Relaxed surfaces of NdSI (Pca21)

Miller indices refer to the conventional cell with roughly a = 7.2 Å, b = 7.3 Å, c = 6.9 Å. A slab's termination, or an adsorbate's site, needn't be the most stable one. Unless it was free, the lattice is the bulk crystal's, which may come from another functional.

A (010) slab (8 I, 8 Nd and 8 S atoms), relaxed in r2SCAN+rVV10:
24
Lattice="7.0131 0 0 0 7.295 0 0 0 28.3877" pbc="T T F"
I 4.217 0.897 7.601
I 0.71 2.751 7.601
Nd 1.65 0.344 9.5
Nd 5.156 3.303 9.5
S 3.361 5.441 10.189
S 6.867 5.501 10.189
S 3.332 1.806 11.118
S 6.839 1.842 11.118
Nd 1.627 3.933 11.805
Nd 5.133 7.009 11.805
I 4.604 4.362 13.5
I 1.098 6.58 13.5
I 4.604 0.715 14.888
I 1.098 2.933 14.888
Nd 1.627 0.286 16.583
Nd 5.133 3.362 16.583
S 3.332 5.453 17.27
S 6.839 5.489 17.27
S 3.361 1.794 18.199
S 6.867 1.854 18.199
Nd 1.65 3.992 18.888
Nd 5.156 6.951 18.888
I 4.217 4.544 20.786
I 0.71 6.398 20.786
